Relaxed structures: Al0.5625Ga0.4375Sb/In0.1875Ga0.8125Sb on InAs(001)

Each layer is strained to the substrate's lattice, and an alloy is one quasirandom cell.

A superlattice of the two layers (Al13Ga31In4Sb48), relaxed in r2SCAN:
96
Lattice="8.6069 0 0 0 8.6069 0 0 0 37.4356" pbc="T T T"
Al 8.605 4.307 0.731
Al 4.306 8.604 0.746
Al 8.605 8.604 0.736
Ga 4.306 4.306 0.775
Sb 6.458 0 2.308
Sb 2.148 4.307 2.295
Sb 6.458 4.303 2.303
Sb 2.149 8.598 2.299
Al 2.151 2.155 3.85
Ga 2.151 6.446 3.846
Ga 6.456 6.447 3.847
Ga 6.456 2.158 3.85
Sb 4.313 2.156 5.396
Sb 8.598 2.157 5.399
Sb 0 6.449 5.387
Sb 4.303 6.449 5.384
Ga 4.308 4.307 6.933
Ga 8.602 4.308 6.935
Al 4.309 8.602 6.943
Al 8.601 8.602 6.946
Sb 2.153 0 8.492
Sb 2.152 4.302 8.474
Sb 6.455 4.308 8.484
Sb 6.454 8.595 8.505
Al 2.152 2.156 10.043
Al 6.454 2.153 10.048
Al 2.151 6.45 10.039
Ga 6.451 6.444 10.042
Sb 0.001 2.151 11.604
Sb 4.303 2.151 11.604
Sb 4.31 6.454 11.592
Sb 8.596 6.455 11.59
Ga 4.308 4.308 13.128
Al 8.602 4.308 13.151
Al 4.308 8.601 13.167
Al 8.602 8.601 13.162
Sb 6.457 0 14.733
Sb 2.175 4.31 14.675
Sb 6.43 4.303 14.687
Sb 2.149 8.594 14.72
Al 2.166 2.168 16.245
Ga 2.17 6.431 16.247
Ga 6.436 6.434 16.249
Ga 6.435 2.173 16.252
Sb 4.307 2.152 17.818
Sb 8.598 2.244 17.76
Sb 0 6.368 17.753
Sb 4.303 6.454 17.811
In 8.605 -0.001 19.4
Ga 4.306 4.305 19.351
Ga 8.604 4.308 19.394
Ga 4.306 8.605 19.352
Sb 2.18 4.305 20.916
Sb 6.427 4.308 20.921
Sb 2.267 0.001 20.998
Sb 6.341 8.606 21.002
Ga 2.216 2.173 22.492
Ga 6.392 2.173 22.492
Ga 2.216 6.437 22.492
Ga 6.393 6.437 22.497
Sb 0.001 2.154 23.915
Sb 0.002 6.456 23.917
Sb 4.304 2.166 24.127
Sb 4.304 6.443 24.129
In 0.001 0.002 25.662
Ga 4.304 0.002 25.679
In 0.001 4.305 25.662
Ga 4.304 4.304 25.674
Sb 2.237 0.002 27.321
Sb 6.371 0.002 27.32
Sb 2.251 4.305 27.299
Sb 6.357 4.305 27.298
Ga 2.204 2.168 28.842
Ga 6.405 2.168 28.842
Ga 2.204 6.442 28.842
Ga 6.405 6.442 28.842
Sb 0.001 2.235 30.302
Sb 0.001 6.375 30.303
Sb 4.304 2.151 30.45
Sb 4.304 6.458 30.45
Ga 0.001 4.304 31.936
In 0.001 0.002 31.953
Ga 4.304 0.002 31.991
Ga 4.304 4.304 31.981
Sb 2.144 4.304 33.507
Sb 6.464 4.303 33.505
Sb 2.232 0.001 33.603
Sb 6.375 0.002 33.601
Ga 2.168 2.178 35.09
Ga 6.44 2.179 35.09
Ga 2.168 6.43 35.088
Ga 6.439 6.43 35.083
Sb 0 2.153 36.614
Sb 4.307 6.426 36.646
Sb 8.604 6.455 36.608
Sb 4.304 2.181 36.652
